Relaxed structures from a DFT study of interstitial H near the interface of amorphous SiO2 on amorphous InGaZnO4

They can include metastable forms and reference structures, such as a clean host or a free molecule. Learned potentials proposed many of the starting structures, and made any amorphous part.

A periodic cell (Ga20HIn20O150Si35Zn20, net moment 1 μB), relaxed in HSE06:
246
Lattice="11 0 0 0 11 0 0 0 26.3236" pbc="T T T"
Si 9.318 10.087 0.079
O 7.628 9.973 0.163
O 9.758 0.559 0.391
O 6.722 1.905 0.402
O 4.654 3.769 0.548
O 1.561 7.503 0.512
Zn 8.849 2.162 0.578
Zn 0.439 5.815 0.583
Ga 6.282 0.165 0.707
O 2.179 2.513 0.712
O 2.158 10.468 0.803
In 5.398 5.807 0.905
O 9.532 6.061 0.98
O 6.652 7.464 1.101
O 10.001 9.055 1.154
In 8.62 7.613 1.86
Ga 0.935 8.724 1.911
Zn 3 3.884 1.971
In 1.914 1.016 2.187
O 9.054 3.231 2.169
O 1.051 4.74 2.182
O 6.049 10.783 2.466
O 4.323 5.414 2.664
Zn 4.617 9.392 2.732
O 2.724 8.472 2.838
Ga 10.691 3.613 2.854
O 10.978 7.491 3.08
O 0.753 10.261 3.107
O 5.993 2.84 3.183
O 0.44 2.007 3.293
O 3.513 10.945 3.346
O 3.123 2.539 3.431
Zn 7.858 2.501 3.455
O 8.167 8.559 3.64
Zn 3.665 6.997 3.748
Ga 5.551 4.512 3.789
Zn 7.414 10.309 3.843
O 7.014 5.613 3.916
Zn 0.804 5.909 3.895
In 5.038 1.206 4.011
O 8.554 0.849 4.229
Ga 2.238 9.861 4.155
O 5.142 8.217 4.267
O 10.36 4.527 4.489
In 10.637 0.627 4.639
Zn 6.844 7.402 4.844
In 9.954 8.171 4.764
O 2.419 6.141 4.933
Ga 2.557 2.207 5.164
O 6.168 10.893 5.258
O 1.735 0.564 5.386
In 8.413 4.949 5.366
O 4.759 4.58 5.451
O 7.298 3.175 5.585
O 2.626 9.02 5.705
O 10.545 9.848 5.704
O 8.592 6.962 5.811
O 4.252 1.881 5.894
Zn 5.065 9.321 5.975
O 0.189 7.024 6.095
O 1.867 3.564 6.246
In 7.931 1.264 6.348
O 10.109 1.869 6.294
Zn 10.872 3.662 6.323
Ga 3.149 4.981 6.283
Ga 1.891 7.533 6.514
Ga 5.648 3.533 6.736
O 6.237 7.961 6.961
In 1.999 10.492 7.245
O 9.45 4.797 7.274
O 2.993 6.384 7.443
O 8.178 10.526 7.444
Ga 10.017 6.634 7.499
Ga 4.501 0.981 7.638
O 6.127 1.846 7.594
Zn 10.043 9.835 7.583
O 4.248 10.159 7.557
O 6.59 4.919 7.672
O 3.991 3.895 7.892
Ga 7.532 8.863 7.887
O 2.74 1.268 8.163
O 9.221 8.134 8.245
O 1.588 8.629 8.176
Zn 10.361 1.664 8.327
O 8.484 2.237 8.433
Zn 5.707 6.636 8.387
O 0.314 10.989 8.437
Ga 2.392 3.026 8.451
Ga 7.966 4.037 8.591
O 0.559 3.263 8.73
O 0.366 6.17 8.777
Ga 6.803 1.496 9.389
In 2.295 6.977 9.395
O 4.357 7.647 9.493
O 6.85 9.134 9.592
O 5.025 0.723 9.665
Ga 10.785 4.687 9.651
In 4.752 9.628 9.703
Zn 4.826 4.093 9.816
O 6.621 3.314 9.919
O 8.952 4.894 9.916
Zn 0.921 9.649 9.98
O 3.118 3.022 10.244
O 6.303 6.143 10.423
O 3.499 5.564 10.56
O 2.86 10.129 10.737
O 7.663 0.734 10.819
O 10.306 10.355 10.846
In 8.346 9.708 10.891
In 3.16 1.125 10.999
O 1.393 7.999 11.087
Ga 7.941 5.84 11.208
O 0.537 4.973 11.316
Ga 4.788 6.739 11.307
O 9.779 2.506 11.436
Zn 2.373 4.289 11.516
O 8.992 7.267 11.668
In 7.751 2.658 11.801
Ga 10.597 0.897 11.851
O 1.295 1.585 11.988
O 4.755 8.489 12.055
O 5.737 2.501 12.345
In 0.138 6.906 12.342
Zn 10.574 3.839 12.614
O 7.613 4.632 12.563
In 2.705 8.913 12.721
O 7.578 9.489 12.8
O 3.626 1.141 13.064
O 4.582 5.712 13.063
O 9.942 0.039 13.414
O 2.473 4.173 13.447
O 2.206 6.859 13.377
Si 5.137 1.545 13.537
Zn 8.518 7.904 13.519
Ga 5.764 9.199 13.518
O 5.944 0.136 13.662
O 10.257 5.496 13.65
O 10.41 8.381 13.693
Zn 7.923 0.201 13.751
O 1.38 10.121 13.751
In 5.978 4.231 13.88
Si 3.135 5.624 13.886
In 1.927 2.068 13.991
O 8.247 2.096 13.999
O 10.878 2.685 14.142
Si 10.848 9.869 14.144
O 6.681 7.779 14.402
O 4.098 9.224 14.507
O 5.14 2.551 14.771
Si 9.486 2.544 14.968
Si 9.773 5.45 15.19
O 8.672 6.64 15.412
O 9.108 4.021 15.53
O 6.369 5.319 15.507
O 3.433 5.641 15.474
Si 7.026 6.74 15.615
O 10.372 10.018 15.704
O 2.126 2.007 15.962
O 0.047 5.685 16.136
Si 4.075 9.696 16.071
O 9.739 1.541 16.204
O 5.396 10.6 16.279
O 2.764 10.517 16.501
O 7.908 10.777 16.471
Si 9.516 0.005 16.648
Si 3.606 5.123 17.002
O 6.671 7.404 17.04
Si 2.486 1 17.131
O 4.405 3.745 17.063
O 4.24 8.459 17.08
Si 6.523 0.194 17.244
O 6.321 1.79 17.399
O 2.109 4.963 17.62
Si 0.593 5.516 17.631
Si 4.97 2.531 17.935
O 4.47 6.118 17.949
Si 5.278 7.504 17.859
O 3.798 1.421 18.001
O 1.285 0.922 18.207
O 9.941 10.76 18.175
O 0.572 7.002 18.279
O 10.613 4.547 18.487
O 6.476 10.542 18.724
Si 10.94 0.706 19.037
O 10.104 2.068 19.273
O 5.742 8.087 19.306
O 5.354 3.093 19.411
H 8.569 6.993 19.588
O 2.604 8.117 19.594
Si 1.164 7.386 19.715
Si 10.356 3.576 19.751
Si 5.873 9.608 19.886
O 4.349 9.966 20.318
O 3.125 3.995 20.449
O 0.29 0.031 20.451
O 0.179 8.398 20.497
O 1.364 6.032 20.557
O 0.659 3.526 20.691
Si 4.708 3.844 20.665
O 9.117 4.096 20.676
O 5.259 5.358 20.858
Si 3.339 8.832 20.852
Si 1.782 4.58 21.093
O 6.731 9.775 21.234
Si 0.622 9.726 21.323
O 4.058 7.665 21.73
O 2.192 9.587 21.702
O 4.981 3.005 22.016
Si 5.016 6.408 22.059
Si 8.829 3.964 22.261
O 6.481 6.956 22.41
O 7.553 3.027 22.527
O 1.921 4.738 22.687
O 10.839 9.814 22.711
O 8.905 8.038 22.825
Si 6.768 10.362 22.758
O 6.089 0.827 22.86
Si 6.123 2.424 22.987
O 10.162 3.432 22.999
O 8.543 5.412 22.982
O 8.348 10.604 23.066
Si 7.861 6.879 23.197
O 4.371 5.576 23.319
Si 9.441 9.471 23.39
O 6.116 9.36 23.818
Si 2.923 5.077 23.889
O 5.791 2.879 24.508
Si 10.569 3.465 24.568
O 2.37 6.362 24.721
O 0.738 2.383 24.823
O 2.971 3.714 24.778
O 7.59 6.918 24.805
O 9.69 9.418 24.975
O 2.984 0.941 25.092
O 2.835 9.101 25.066
O 10.891 4.956 25.161
O 9.139 3.198 25.32
Si 2.251 2.385 25.417
In 8.702 5.282 25.631
In 6.195 8.457 25.611
Si 2.757 7.595 25.7
Si 3.17 10.499 25.867
Si 5.955 3.221 26.078
O 4.31 7.295 26.176
O 6.877 4.562 26.3
O 4.776 10.329 26.311

A periodic cell (Ga20HIn20O150Si35Zn20, charge -1), relaxed in HSE06:
246
Lattice="11 0 0 0 11 0 0 0 26.3236" pbc="T T T"
Si 9.266 10.038 0.016
O 6.828 4.492 0.096
O 7.569 9.903 0.083
O 4.625 10.29 0.134
O 6.628 1.835 0.344
O 9.666 0.514 0.357
O 1.567 7.42 0.545
Zn 8.767 2.108 0.593
O 4.568 3.729 0.571
Zn 0.434 5.766 0.597
Ga 6.22 0.088 0.673
O 2.082 2.409 0.725
O 1.99 10.34 0.812
In 5.371 5.766 0.965
O 9.544 5.99 1.077
O 6.694 7.381 1.068
O 9.976 9.008 1.07
In 8.659 7.591 1.892
Ga 0.99 8.733 1.885
Zn 2.98 3.82 1.97
In 1.895 0.953 2.216
O 9.054 3.188 2.158
O 1.072 4.691 2.17
O 6.096 10.749 2.449
O 4.328 5.378 2.702
Zn 4.651 9.37 2.71
Ga 10.696 3.579 2.846
O 2.759 8.45 2.83
O 0.006 7.494 3.059
O 0.766 10.227 3.142
O 6.018 2.815 3.164
O 0.434 1.975 3.295
O 3.53 10.919 3.294
O 3.134 2.5 3.43
Zn 7.887 2.498 3.508
O 8.213 8.573 3.631
Ga 5.595 4.484 3.794
Zn 3.696 6.984 3.765
O 7.053 5.596 3.884
Zn 0.83 5.899 3.879
Zn 7.449 10.312 3.85
In 5.06 1.177 3.987
O 5.188 8.186 4.236
Ga 2.279 9.835 4.16
O 8.599 0.835 4.261
O 10.39 4.519 4.462
In 10.685 0.601 4.67
Zn 6.886 7.393 4.825
In 10.001 8.166 4.768
O 2.449 6.11 4.923
Ga 2.615 2.188 5.183
O 6.167 10.857 5.226
O 1.808 0.535 5.379
In 8.456 4.963 5.367
O 7.372 3.171 5.541
O 4.822 4.573 5.455
O 2.72 8.989 5.69
O 10.644 9.817 5.714
O 8.616 6.97 5.766
O 4.32 1.876 5.88
Zn 5.112 9.292 5.963
O 0.242 6.997 6.082
O 1.921 3.558 6.236
O 10.197 1.873 6.296
Zn 10.935 3.674 6.305
Ga 3.207 4.966 6.282
In 8.028 1.285 6.37
Ga 1.944 7.519 6.506
Ga 5.712 3.528 6.741
O 6.304 7.961 6.96
O 9.528 4.798 7.245
In 2.1 10.473 7.252
O 3.075 6.383 7.42
O 8.27 10.503 7.381
Ga 10.131 6.603 7.535
O 4.326 10.154 7.548
Ga 4.595 0.976 7.636
O 6.223 1.843 7.565
O 6.687 4.912 7.639
Zn 10.137 9.82 7.597
O 4.066 3.889 7.884
Ga 7.621 8.856 7.874
O 2.828 1.271 8.133
O 1.649 8.604 8.142
O 9.311 8.113 8.206
Zn 10.462 1.663 8.335
O 8.581 2.237 8.412
Zn 5.816 6.627 8.392
O 0.412 10.988 8.416
Ga 2.479 3.015 8.473
Ga 8.047 4.038 8.599
O 0.651 3.248 8.758
O 0.486 6.113 8.764
Ga 6.92 1.462 9.387
In 2.398 6.966 9.38
O 4.454 7.643 9.486
O 5.137 0.732 9.629
O 6.975 9.142 9.583
Ga 10.876 4.664 9.697
In 4.892 9.627 9.677
Zn 4.919 4.054 9.846
O 6.716 3.299 9.88
O 9.046 4.922 9.886
Zn 1.024 9.663 9.991
O 3.219 3.017 10.245
O 6.442 6.171 10.403
O 3.623 5.55 10.556
O 3.002 10.137 10.643
O 7.798 0.699 10.797
O 10.415 10.399 10.81
In 3.258 1.12 11.024
O 1.491 7.995 11.027
In 8.507 9.563 10.957
Ga 8.098 5.941 11.201
Ga 4.921 6.732 11.287
O 9.887 2.581 11.388
O 0.608 5.016 11.354
O 9.182 7.395 11.435
Zn 2.438 4.304 11.503
Ga 10.708 0.96 11.785
In 7.848 2.643 11.771
O 1.394 1.726 11.927
O 4.93 8.491 12.033
O 5.821 2.579 12.301
In 0.134 7.018 12.312
O 7.745 4.675 12.507
Zn 10.59 3.914 12.648
In 2.9 8.859 12.6
O 7.731 9.435 12.85
O 3.737 1.239 13.065
O 4.688 5.767 13.073
O 2.302 6.909 13.309
O 1.621 10.225 13.308
O 10.202 0.149 13.39
O 2.574 4.237 13.439
Si 5.272 1.602 13.509
Ga 5.925 9.253 13.512
O 6.082 0.195 13.588
O 10.254 5.6 13.655
O 10.621 8.505 13.743
In 6.125 4.285 13.846
Zn 8.111 0.153 13.853
O 8.312 2.098 13.871
In 1.991 2.166 13.925
Si 3.221 5.693 13.863
Si 0.204 10.009 14.027
O 10.909 2.765 14.193
Zn 8.743 8.433 14.289
O 4.269 9.343 14.483
O 6.743 7.937 14.616
O 5.316 2.6 14.752
Si 9.472 2.544 14.927
Si 9.748 5.452 15.179
O 9.026 4.031 15.445
O 8.781 10.075 15.431
O 6.384 5.389 15.493
O 3.407 5.801 15.468
O 8.707 6.676 15.541
H 0.386 10.225 15.465
Si 7.037 6.793 15.717
O 2.166 2.154 15.89
Si 4.254 9.842 16.027
O 9.523 1.492 16.148
O 0.022 5.553 16.15
O 2.934 10.691 16.385
O 5.588 10.715 16.36
Si 9.149 10.993 16.688
Si 2.56 1.137 17.034
O 4.435 3.943 16.993
Si 3.563 5.274 16.988
O 4.307 8.598 17.046
O 6.676 7.348 17.197
O 6.284 2.009 17.489
Si 6.34 0.402 17.616
O 2.097 4.991 17.627
Si 0.529 5.347 17.648
O 7.877 0.011 17.663
O 10.32 10.53 17.712
Si 4.932 2.76 17.925
Si 5.243 7.61 17.901
O 3.794 1.63 17.954
O 4.346 6.279 17.99
O 1.393 1.015 18.128
O 10.673 4.224 18.447
O 0.319 6.781 18.38
Si 0.053 0.489 18.785
O 5.74 10.887 19.027
O 10.105 1.748 19.197
O 5.251 3.299 19.416
O 5.6 8.245 19.355
Si 10.362 3.252 19.703
Si 0.829 7.16 19.845
O 2.3 7.849 19.802
Si 5.452 9.705 20.055
O 0.43 10.703 20.135
O 3.016 4.131 20.501
O 9.089 3.782 20.58
O 10.82 8.194 20.568
O 3.917 9.814 20.552
O 0.634 3.231 20.712
Si 4.595 3.935 20.708
O 0.925 5.81 20.714
O 5.211 5.411 20.957
Si 2.995 8.61 21.057
Si 1.596 4.426 21.175
Si 0.35 9.571 21.252
O 6.369 9.83 21.374
O 3.82 7.527 21.929
O 1.798 9.263 21.919
O 4.863 3.017 22.009
Si 8.731 3.878 22.152
Si 4.885 6.36 22.21
O 10.408 10.041 22.447
O 7.446 2.966 22.502
O 8.415 5.412 22.614
O 6.292 6.999 22.623
O 1.79 4.575 22.767
O 8.727 8.057 22.79
Si 6.447 10.376 22.899
O 5.828 0.863 23.012
Si 5.992 2.456 23.01
O 10.039 3.44 22.997
Si 7.794 6.799 23.142
O 8.018 10.578 23.236
Si 9.206 9.511 23.344
O 4.272 5.421 23.399
Si 2.818 4.936 23.945
O 5.777 9.384 23.961
O 5.721 2.997 24.513
Si 10.459 3.424 24.563
O 0.613 2.321 24.82
O 2.881 3.574 24.82
O 2.297 6.239 24.773
O 7.652 6.762 24.772
O 9.664 9.426 24.884
O 2.83 0.812 25.113
O 2.784 8.996 25.088
O 10.802 4.898 25.186
O 9.033 3.151 25.321
Si 2.118 2.264 25.436
In 6.208 8.318 25.593
Si 2.737 7.489 25.714
In 8.658 5.205 25.778
Si 3.062 10.39 25.911
Si 5.874 3.189 26.107
O 4.301 7.196 26.157

A periodic cell (Ga20HIn20O150Si35Zn20, charge -1), relaxed in HSE06:
246
Lattice="11 0 0 0 11 0 0 0 26.3236" pbc="T T T"
O 4.734 10.323 0.038
Si 9.3 10.083 0.09
O 7.61 9.971 0.168
O 9.735 0.557 0.402
O 6.699 1.9 0.393
O 1.551 7.49 0.525
Zn 8.82 2.154 0.612
O 4.635 3.768 0.551
Zn 0.441 5.804 0.597
Ga 6.259 0.162 0.713
O 2.16 2.502 0.72
O 2.097 10.455 0.799
In 5.398 5.796 0.939
O 9.54 6.042 1.018
O 6.683 7.43 1.112
O 9.989 9.049 1.156
In 8.645 7.599 1.913
Ga 0.913 8.735 1.918
Zn 2.977 3.883 1.986
In 1.873 1.014 2.194
O 9.019 3.237 2.187
O 1.035 4.739 2.196
O 6.039 10.8 2.471
O 4.299 5.407 2.672
Zn 4.595 9.41 2.726
O 2.67 8.48 2.841
Ga 10.659 3.627 2.871
O 10.926 7.501 3.089
O 0.718 10.274 3.112
O 5.968 2.856 3.183
O 0.398 2.013 3.287
O 3.479 10.947 3.316
O 3.094 2.538 3.431
Zn 7.832 2.524 3.499
Zn 3.624 7.002 3.732
O 8.155 8.594 3.652
Ga 5.541 4.525 3.806
O 7.005 5.63 3.907
Zn 0.766 5.925 3.916
Zn 7.374 10.329 3.891
In 5.001 1.216 3.996
O 5.109 8.205 4.212
Ga 2.207 9.877 4.162
O 8.527 0.866 4.27
O 10.329 4.552 4.493
In 10.62 0.642 4.658
Zn 6.807 7.42 4.838
In 9.933 8.204 4.793
O 2.393 6.156 4.928
Ga 2.544 2.228 5.175
O 6.062 10.868 5.236
O 1.739 0.575 5.369
In 8.392 4.993 5.397
O 4.751 4.623 5.462
O 7.284 3.212 5.572
O 2.638 9.023 5.7
O 10.634 9.85 5.712
O 8.559 7.006 5.812
O 4.251 1.926 5.88
Zn 4.978 9.307 5.945
O 0.168 7.033 6.108
O 1.848 3.598 6.22
O 10.125 1.907 6.296
Ga 3.128 5.005 6.284
In 7.964 1.347 6.391
Zn 10.866 3.708 6.352
Ga 1.866 7.558 6.527
Ga 5.626 3.565 6.75
O 6.195 7.953 6.887
In 1.979 10.512 7.246
O 9.446 4.84 7.282
O 8.21 10.501 7.266
O 2.943 6.392 7.45
Ga 10.023 6.657 7.543
O 4.212 10.178 7.544
Ga 4.487 0.995 7.611
O 6.116 1.868 7.584
Zn 10.054 9.851 7.587
O 6.595 4.953 7.666
Ga 7.511 8.88 7.763
O 3.977 3.922 7.889
O 2.724 1.309 8.099
O 9.193 8.165 8.231
O 1.567 8.645 8.176
O 0.304 0.028 8.421
Zn 10.359 1.702 8.353
O 8.477 2.284 8.408
Zn 5.733 6.66 8.406
Ga 2.388 3.045 8.473
Ga 7.94 4.073 8.643
O 0.555 3.303 8.718
O 0.355 6.197 8.816
Ga 6.728 1.561 9.405
In 2.298 6.991 9.419
O 6.807 9.211 9.433
O 4.366 7.634 9.464
O 4.985 0.749 9.645
Ga 10.777 4.704 9.685
In 4.721 9.63 9.667
Zn 4.803 4.113 9.834
O 6.587 3.36 9.914
O 8.949 4.916 9.942
Zn 0.928 9.649 9.999
O 3.114 3.018 10.246
O 6.345 6.187 10.481
O 3.506 5.561 10.566
O 7.672 0.772 10.731
O 2.842 10.142 10.668
In 8.312 9.759 10.753
O 10.286 10.364 10.778
In 3.182 1.119 11.018
O 1.395 7.992 11.113
O 0.555 4.949 11.331
Ga 7.964 5.833 11.308
Ga 4.796 6.72 11.335
O 9.798 2.484 11.437
Zn 2.382 4.277 11.539
Ga 10.618 0.87 11.84
O 9.059 7.211 11.759
In 7.784 2.551 11.908
O 1.315 1.575 11.976
O 4.647 8.451 12.049
O 5.742 2.456 12.332
In 0.112 6.886 12.376
O 7.384 9.344 12.471
Zn 10.612 3.793 12.639
O 7.623 4.552 12.593
In 2.683 8.869 12.77
O 3.65 1.109 13.073
O 4.573 5.66 13.067
O 2.201 6.819 13.392
O 10.023 10.998 13.372
Si 5.176 1.49 13.535
O 2.475 4.132 13.466
Ga 5.765 9.151 13.451
O 5.979 0.087 13.628
Zn 8.537 8.168 13.583
O 10.303 5.427 13.678
O 10.511 8.378 13.749
O 1.453 10.158 13.788
In 5.978 4.2 13.898
Si 3.13 5.586 13.897
O 8.267 1.93 14.021
In 1.932 1.993 14.001
Zn 7.963 10.939 13.967
O 10.883 2.608 14.157
Si 10.912 9.882 14.181
O 6.629 7.67 14.298
O 4.153 9.233 14.533
O 5.185 2.496 14.774
H 8.263 9.583 14.803
Si 9.484 2.459 14.977
Si 9.747 5.393 15.188
O 8.656 6.584 15.407
O 9.081 3.951 15.49
O 6.35 5.287 15.529
O 3.429 5.638 15.484
Si 7.013 6.716 15.558
O 10.525 10.078 15.758
O 2.177 2.058 15.971
Si 4.159 9.74 16.081
O 0.006 5.62 16.167
O 9.748 1.518 16.261
O 5.505 10.608 16.326
O 2.85 10.582 16.492
Si 9.608 10.977 16.74
O 8.011 10.757 16.858
Si 3.619 5.147 17.014
O 6.661 7.422 16.976
Si 2.564 1.052 17.133
O 4.436 3.779 17.078
O 4.249 8.513 17.117
Si 6.562 0.228 17.366
O 6.389 1.839 17.428
O 2.122 4.99 17.642
Si 0.585 5.487 17.644
Si 5.301 7.534 17.84
Si 5.031 2.573 17.937
O 3.88 1.451 18.002
O 4.478 6.156 17.954
O 10.166 10.701 18.227
O 1.405 1.018 18.258
O 0.519 6.972 18.303
O 10.647 4.494 18.521
O 6.337 10.662 18.867
Si 0.082 0.705 19.082
O 10.163 2.015 19.335
O 5.78 8.11 19.292
O 5.379 3.128 19.426
O 2.557 8.072 19.636
Si 1.097 7.376 19.736
Si 10.393 3.532 19.785
Si 5.82 9.605 19.944
O 4.293 9.894 20.409
O 0.471 0.048 20.499
O 3.149 4.102 20.453
O 0.127 8.421 20.502
O 1.265 6.035 20.613
O 0.694 3.503 20.735
Si 4.721 3.856 20.679
O 9.134 4.052 20.686
O 5.352 5.328 20.924
Si 3.299 8.742 20.912
Si 1.78 4.604 21.117
O 6.685 9.736 21.296
Si 0.629 9.709 21.36
O 4.035 7.566 21.755
O 2.162 9.446 21.815
O 4.938 2.974 22.017
Si 5.042 6.366 22.114
Si 8.813 3.943 22.262
O 7.52 3.023 22.524
O 6.473 6.981 22.482
O 1.938 4.747 22.709
O 10.794 9.858 22.711
O 8.909 8.037 22.835
Si 6.723 10.349 22.803
O 6.056 0.819 22.888
Si 6.092 2.417 22.991
O 10.133 3.406 23.021
O 8.538 5.405 22.953
O 8.302 10.594 23.111
Si 7.88 6.867 23.216
O 4.402 5.528 23.372
Si 9.417 9.477 23.406
Si 2.938 5.052 23.918
O 6.065 9.369 23.881
O 5.767 2.887 24.509
Si 10.548 3.45 24.587
O 0.716 2.367 24.836
O 2.959 3.679 24.786
O 2.391 6.333 24.758
O 7.632 6.905 24.826
O 9.681 9.416 24.987
O 2.958 0.917 25.102
O 2.827 9.079 25.085
O 10.877 4.943 25.173
O 9.123 3.188 25.35
Si 2.229 2.361 25.429
In 6.212 8.429 25.645
In 8.698 5.268 25.681
Si 2.759 7.578 25.73
Si 3.14 10.481 25.889
Si 5.933 3.218 26.081
O 4.312 7.293 26.217
O 6.86 4.554 26.306
